Relaxed structures: amorphous SiO2/HfO2 with an oxide layer of 50% Pa and 50% Ti

Each slab has the added oxide between SiO2 below and HfO2 above. Learned potentials melted, quenched and relaxed it. DFT then relaxed only its middle, for up to 12 steps.

A slab (Hf24O114Pa4Si24Ti4), relaxed in r2SCAN:
170
Lattice="10.5 0 0 0 10.5 0 0 0 29" pbc="T T F"
O 8.124 0.929 5.081
O 7.974 6.078 5.225
O 9.106 3.44 5.281
O 7.489 8.835 5.298
O 5.513 0.102 5.394
O 0.269 1.223 5.353
Si 9.298 1.867 5.719
Si 7.098 10.354 5.742
O 2.879 0.58 5.893
O 4.642 2.486 5.986
Si 8.251 4.642 6.003
O 5.643 7.14 6.018
Si 7.268 7.373 5.978
O 6.774 4.021 6.203
O 4.247 4.987 6.24
O 1.047 9.253 6.157
Si 1.318 0.357 6.273
Si 4.408 0.924 6.277
O 2.831 7.26 6.337
Si 5.257 3.793 6.672
Si 4.265 6.544 6.66
Si 1.547 7.996 7.064
O 9.171 1.807 7.339
O 0.276 7.023 7.346
O 7.22 0.104 7.354
O 9.016 5.047 7.392
O 8.074 7.434 7.412
O 1.049 0.831 7.81
O 4.71 0.629 7.867
Si 9.333 6.546 7.966
O 5.75 8.758 8.171
O 5.366 3.629 8.285
O 4.401 6.579 8.282
Si 6.03 10.327 8.408
Si 10.263 1.562 8.491
O 2.059 8.61 8.471
O 2.837 3.448 8.844
O 0.256 2.923 9.121
Si 5.036 7.721 9.26
Si 4.348 3.437 9.488
O 9.475 0.692 9.624
O 9.455 6.357 9.602
O 6.687 0.445 9.765
Si 1.576 3.444 9.851
Si 2.407 9.02 9.959
O 2.523 0.112 10.111
O 4.444 1.985 10.188
O 1.1 4.939 10.227
O 3.869 8.363 10.198
O 6.174 7.388 10.365
Si 8.174 0.215 10.47
O 8.183 9.09 10.591
O 4.588 4.536 10.656
Si 10.098 5.354 10.714
O 1.219 8.511 10.943
Si 3.196 1.292 10.966
O 2.018 2.449 11.089
O 9.151 4.076 11.152
Si 6.963 8.369 11.41
O 8.182 0.935 11.948
O 6.1 9.541 12.144
O 3.93 0.679 12.255
Si 4.362 4.433 12.277
O 10.402 5.825 12.269
O 2.737 4.744 12.462
O 7.652 7.418 12.536
Si 0.875 8.847 12.495
O 4.907 3.024 12.844
O 9.827 9.176 12.83
O 5.104 5.654 13.05
O 1.797 10.04 13.072
Pa 5.792 0.96 13.179
Pa 9.241 3.697 13.249
Ti 1.55 5.768 13.354
O 1.489 7.615 13.374
Ti 9.13 0.159 13.687
O 7.466 2.921 13.651
O 4.118 7.843 13.934
O 9.999 1.791 14.036
O 7.455 0.02 14.314
Ti 7.802 7.055 14.268
Ti 2.992 9.184 14.25
O 8.165 5.259 14.362
Si 4.629 6.359 14.477
O 0.523 4.74 14.571
O 4.26 0.034 14.744
O 2.941 5.86 14.754
O 6.19 7.231 15.029
O 5.748 2.013 15.416
O 9.087 7.557 15.517
O 9.818 10.24 15.474
O 2.909 2.659 15.592
Hf 6.644 3.821 15.561
O 5.107 5.141 15.565
O 2.059 8.919 15.737
O 8.715 3.281 16.031
Hf 2.338 4.458 16.092
Hf 4.113 1.315 16.267
Hf 9.976 1.557 16.423
Pa 9.535 5.283 16.672
O 7.523 5.68 16.82
O 0.615 3.474 16.867
O 4.256 7.548 16.878
Hf 9.319 8.904 17.038
O 1.034 6.077 17.133
Hf 6.157 7.188 17.296
O 1.072 1.09 17.527
O 6.396 3.587 17.474
Hf 2.681 8.508 17.543
O 3.682 10.209 17.622
O 7.319 8.83 17.746
O 8.973 0.354 17.759
O 3.233 4.368 17.832
O 0.585 8.857 18.092
O 9.361 7.039 18.2
O 4.655 1.881 18.284
Si 5.93 2.824 18.762
Hf 1.127 3.088 18.847
O 10.115 4.742 18.923
O 5.526 6.477 18.963
O 2.59 6.995 19.121
O 7.025 1.779 19.276
Pa 0.557 6.55 19.339
Hf 0.481 0.211 19.361
Hf 3.964 5.378 19.403
Hf 7.486 10.39 19.352
Hf 3.824 0.421 19.537
O 10.101 2.047 19.485
O 2.244 1.651 19.746
O 5.404 3.883 19.887
O 2.287 9.57 19.863
O 5.622 9.809 19.892
O 2.062 4.528 20.024
O 9.259 9.579 19.979
O 0.456 0.264 21.586
O 3.956 0.271 21.583
O 7.456 0.271 21.585
O 0.46 5.513 21.59
O 3.957 5.522 21.588
O 7.455 5.523 21.59
O 0.458 2.988 21.781
O 3.957 2.996 21.784
O 7.46 2.997 21.778
O 0.456 8.237 21.771
O 3.957 8.244 21.785
O 7.456 8.244 21.784
Hf 2.207 4.109 22.073
Hf 5.708 4.113 22.069
Hf 9.21 4.111 22.072
Hf 2.205 9.358 22.064
Hf 5.706 9.361 22.07
Hf 9.207 9.36 22.066
Hf 0.456 1.52 23.171
Hf 3.955 1.523 23.169
Hf 7.457 1.527 23.167
Hf 0.457 6.775 23.17
Hf 3.956 6.773 23.174
Hf 7.456 6.776 23.175
O 2.205 0.228 23.537
O 5.704 0.233 23.54
O 9.205 0.23 23.538
O 2.209 5.48 23.544
O 5.705 5.482 23.543
O 9.207 5.482 23.543
O 2.204 2.67 23.601
O 5.709 2.673 23.593
O 9.207 2.672 23.598
O 2.201 7.922 23.596
O 5.707 7.924 23.602
O 9.21 7.924 23.594

A slab (Hf24O114Pa4Si24Ti4), relaxed in r2SCAN:
170
Lattice="10.5 0 0 0 10.5 0 0 0 29" pbc="T T F"
O 4.651 5.591 5.127
O 7.371 4.934 5.155
O 6.246 7.569 5.342
O 1.428 1.684 5.403
O 9.384 2.866 5.397
O 2.756 3.813 5.364
Si 6.162 5.963 5.644
O 9.777 0.232 5.667
O 4.251 1.66 5.829
Si 3.29 5.213 5.946
Si 10.389 1.69 5.971
O 6.855 2.518 6.007
Si 8.045 3.649 5.984
O 2.093 6.323 5.958
O 6.211 10.37 5.968
Si 2.782 2.344 6.051
O 8.3 8.687 6.115
O 0.492 8.458 6.305
Si 6.706 8.83 6.288
Si 5.757 1.38 6.442
Si 9.676 9.382 6.551
Si 1.117 7.121 6.997
O 6.214 5.723 7.25
O 8.59 4.231 7.424
O 3.717 4.89 7.476
O 10.267 6.33 7.483
O 10.495 1.789 7.603
O 2.528 2.356 7.67
O 6.161 8.542 7.785
O 5.701 1.542 8.055
O 9.468 9.701 8.121
Si 9.78 4.975 8.249
O 0.676 4.146 8.287
Si 5.046 5.304 8.282
O 2.06 7.514 8.268
Si 1.121 2.605 8.444
O 3.826 9.167 8.891
Si 5.192 8.28 9.03
O 5.365 4.003 9.167
O 4.861 6.677 9.167
Si 5.722 2.436 9.418
Si 2.389 8.596 9.4
O 1.126 9.593 9.53
O 9.286 5.305 9.726
Si 10.005 9.692 9.669
O 1.347 2.21 9.966
O 7.199 2.54 10.123
O 9.676 0.635 10.343
O 4.703 1.701 10.425
O 5.924 8.837 10.36
O 9.375 8.62 10.755
O 2.64 7.967 10.877
Si 9.84 5.055 11.214
O 0.85 4.43 11.289
Si 1.412 2.905 11.42
Si 7.548 2.905 11.666
O 3.221 10.395 11.707
Si 3.971 1.348 11.828
Si 9.705 1.004 11.912
O 8.768 4.016 11.875
O 7.348 7.357 11.924
Si 6.174 8.49 11.91
O 2.874 2.593 12.011
O 9.869 6.428 12.014
Si 8.938 7.753 12.117
Si 3.134 8.825 12.163
O 8.26 1.595 12.334
O 0.264 2.189 12.318
O 6.267 3.362 12.481
O 4.656 8.274 12.591
O 10.178 10.305 12.832
O 6.696 9.639 12.905
O 4.964 1.21 13.078
O 2.17 8.619 13.417
O 9.092 8.238 13.686
Ti 5.655 2.821 14.171
O 1.315 4.098 14.276
O 8.792 5.438 14.438
Pa 9.79 3.594 14.523
O 5.1 4.611 14.506
Ti 9.539 10.011 14.524
O 3.751 2.598 14.7
Ti 3.171 4.217 14.773
Pa 5.593 9.69 14.774
O 7.552 3.001 14.897
O 9.572 1.397 15.006
O 3.327 6.462 15.029
O 6.169 7.707 15.263
O 5.899 1.172 15.383
O 7.833 9.944 15.391
Pa 1.939 7.934 15.468
O 0.192 6.798 15.661
O 3.651 9.373 15.829
O 0.253 9.532 15.778
Pa 8.59 6.916 15.87
Hf 7.792 1.394 16.167
Hf 5.099 6.059 16.197
O 10.037 3.948 16.528
O 3.526 4.484 16.545
O 7.012 5.482 16.512
O 4.598 7.547 17.532
O 9.002 8.285 17.518
O 9.06 0.672 17.715
O 6.989 2.373 17.7
O 1.734 8.324 17.684
O 5.192 0.135 17.879
O 1.863 0.291 17.956
O 1.588 5.735 18.006
O 8.902 5.821 17.998
Hf 0.01 9.727 18.02
Hf 3.611 9.504 18.08
Ti 10.491 4.615 18.298
O 5.238 5.158 18.255
Hf 7.261 4.362 18.43
Hf 3.163 4.416 18.463
O 1.35 3.309 18.724
O 9.164 3.509 19.028
O 3.762 2.666 19.144
O 6.88 8.076 19.347
Hf 5.445 1.48 19.401
Hf 5.253 6.963 19.448
Hf 1.944 1.542 19.499
Hf 8.543 1.652 19.494
Hf 1.681 7.141 19.502
Hf 8.668 7.248 19.473
O 10.481 8.387 19.608
O 3.508 8.205 19.675
O 0.008 0.647 19.839
O 6.806 2.983 19.936
O 3.575 0.325 19.954
O 7.067 0.37 19.989
O 0.027 5.745 19.963
O 3.38 5.691 19.986
O 7.118 5.684 19.966
O 1.761 1.588 21.613
O 5.256 1.586 21.608
O 8.765 1.589 21.606
O 1.762 6.836 21.61
O 5.259 6.837 21.61
O 8.762 6.84 21.607
O 1.76 4.314 21.803
O 5.257 4.316 21.799
O 8.758 4.317 21.8
O 1.762 9.563 21.802
O 5.258 9.565 21.806
O 8.761 9.569 21.802
Hf 0.012 0.185 22.094
Hf 3.509 0.184 22.099
Hf 7.009 0.183 22.093
Hf 0.008 5.434 22.093
Hf 3.508 5.435 22.095
Hf 7.008 5.434 22.093
Hf 1.759 2.85 23.195
Hf 5.257 2.849 23.189
Hf 8.759 2.848 23.188
Hf 1.759 8.099 23.193
Hf 5.259 8.098 23.194
Hf 8.76 8.101 23.19
O 0.009 1.56 23.565
O 3.51 1.561 23.568
O 7.01 1.559 23.558
O 0.007 4.001 23.619
O 3.509 4.002 23.621
O 7.006 3.999 23.615
O 0.01 6.811 23.561
O 3.509 6.809 23.565
O 7.011 6.81 23.562
O 0.01 9.252 23.619
O 3.508 9.251 23.625
O 7.01 9.25 23.619

A slab (Hf24O114Pa4Si24Ti4), relaxed in r2SCAN:
170
Lattice="10.5 0 0 0 10.5 0 0 0 30" pbc="T T F"
O 0.847 8.879 5.39
O 0.932 1.259 5.606
O 0.265 6.257 5.717
O 2.784 7.264 5.733
Si 1.23 7.497 6.16
Si 0.783 10.255 6.241
O 1.045 3.868 6.311
O 5.348 8.243 6.343
O 8.918 4.305 6.379
O 4.71 5.647 6.47
Si 10.377 4.962 6.624
Si 4.135 7.156 6.589
Si 1.398 2.364 6.735
O 9.794 10.191 6.838
O 8.168 1.87 6.961
O 2.973 2.084 7.037
O 4.761 0.127 7.127
O 6.418 3.913 7.157
Si 7.937 3.423 7.334
O 7.31 9.97 7.342
O 2.071 10.156 7.26
Si 5.804 9.42 7.411
Si 8.584 0.428 7.585
Si 3.33 0.616 7.666
Si 5.347 4.935 7.786
O 1.03 7.616 7.79
O 0.608 2.029 8.116
O 3.703 7.353 8.148
O 10.328 5.417 8.186
O 4.253 4.157 8.695
O 5.888 6.121 8.808
O 8.192 3.64 8.908
O 5.713 8.797 8.914
Si 0.256 6.779 8.955
O 9.165 0.664 9.107
Si 4.938 7.411 9.205
O 3.46 0.611 9.274
Si 10.474 1.561 9.514
O 9.554 7.274 9.897
O 1.475 6.648 10.039
Si 3.777 3.838 10.233
O 1.025 0.656 10.344
O 10.195 2.933 10.34
Si 8.713 3.596 10.421
Si 2.586 1.046 10.539
O 2.667 2.673 10.486
O 4.134 7.417 10.604
O 5.093 3.27 10.991
O 3.199 5.11 11.046
O 8.576 5.092 11.005
Si 2.741 6.665 11.028
Si 8.892 6.668 11.278
O 7.968 2.512 11.373
O 7.611 7.686 11.386
O 3.222 0.163 11.737
O 7.761 10.479 11.793
Si 7.199 9.022 12.208
O 5.571 9.173 12.219
Si 8.334 1.348 12.445
O 2.284 7.386 12.429
Si 5.16 3.061 12.588
O 9.734 6.633 12.681
O 9.887 1.117 12.757
O 5.171 1.481 13.03
Ti 4.432 10.292 13.021
O 6.409 3.951 13.069
O 3.851 3.679 13.338
O 0.764 9.543 13.328
O 1.79 1.574 13.393
Si 1.843 8.373 13.649
O 7.692 8.773 13.717
Si 0.528 0.593 13.758
O 7.807 1.898 13.887
O 0.939 4.48 13.929
Si 7.381 3.434 14.244
Ti 10.085 5.591 14.217
O 3.156 9.224 14.19
O 8.639 4.466 14.327
Pa 2.42 3.082 14.671
O 5.547 6.738 14.734
O 1.175 7.466 14.844
O 5.448 9.787 14.926
Ti 6.563 8.191 15.009
O 0.337 0.861 15.369
O 6.403 3.283 15.532
O 3.193 1.261 15.839
O 8.17 7.521 15.837
O 10.32 5.71 16.137
O 3.615 4.528 16.152
Pa 3.985 9.86 16.447
Hf 4.801 6.154 16.479
O 1.278 3.219 16.645
O 3.297 7.519 16.646
O 5.931 8.103 16.935
O 8.589 3.298 17.018
Pa 1.182 7.312 17.068
O 1.966 9.692 17.164
O 5.881 0.682 17.327
Hf 1.013 1.085 17.297
Hf 6.693 2.539 17.301
Ti 10.067 4.155 17.436
O 6.495 5.492 17.442
Pa 7.84 7.243 17.771
Hf 2.869 3.908 17.991
O 1.542 5.471 18.07
O 9.951 8.071 18.088
O 10.245 0.107 18.378
O 2.697 1.881 18.434
O 5.184 3.279 18.382
O 9.292 5.507 18.499
O 4.133 5.692 18.647
O 10.43 2.756 18.71
O 4.398 9.563 18.749
O 7.49 1.62 19.149
Hf 6.169 0.084 19.212
O 7.689 9.265 19.253
Hf 5.994 4.871 19.472
O 7.194 6.582 19.754
O 2.115 7.646 19.773
Hf 9.603 9.439 19.83
O 2.517 3.947 20.053
Hf 9.084 2.458 20.209
O 7.649 4.022 20.182
Hf 3.136 1.951 20.432
Hf 3.139 5.943 20.407
Hf 3.269 9.137 20.358
Hf 8.968 5.756 20.481
O 2.133 0.324 20.588
O 4.856 0.756 20.717
O 9.867 7.584 20.802
O 9.749 0.661 20.888
O 10.082 4.151 20.939
O 4.789 4.462 20.939
O 4.459 7.541 20.904
O 3.48 2.385 22.516
O 8.727 2.383 22.512
O 3.475 5.877 22.518
O 8.724 5.877 22.52
O 3.478 9.376 22.519
O 8.726 9.374 22.518
O 0.752 2.379 22.713
O 6.004 2.378 22.708
O 0.75 5.878 22.721
O 6.001 5.877 22.715
O 0.752 9.376 22.716
O 6.002 9.377 22.713
Hf 4.89 0.628 23.002
Hf 10.14 0.628 23
Hf 4.886 4.127 23.001
Hf 10.137 4.128 23.005
Hf 4.887 7.625 23.002
Hf 10.137 7.627 23.008
Hf 2.224 2.378 24.1
Hf 7.474 2.378 24.097
Hf 2.223 5.876 24.105
Hf 7.472 5.876 24.103
Hf 2.223 9.376 24.103
Hf 7.472 9.376 24.101
O 1.077 0.628 24.526
O 3.518 0.63 24.472
O 6.327 0.629 24.526
O 8.766 0.63 24.467
O 1.075 4.126 24.532
O 3.515 4.127 24.474
O 6.325 4.126 24.526
O 8.766 4.126 24.477
O 1.075 7.63 24.536
O 3.515 7.627 24.473
O 6.324 7.628 24.529
O 8.764 7.627 24.478
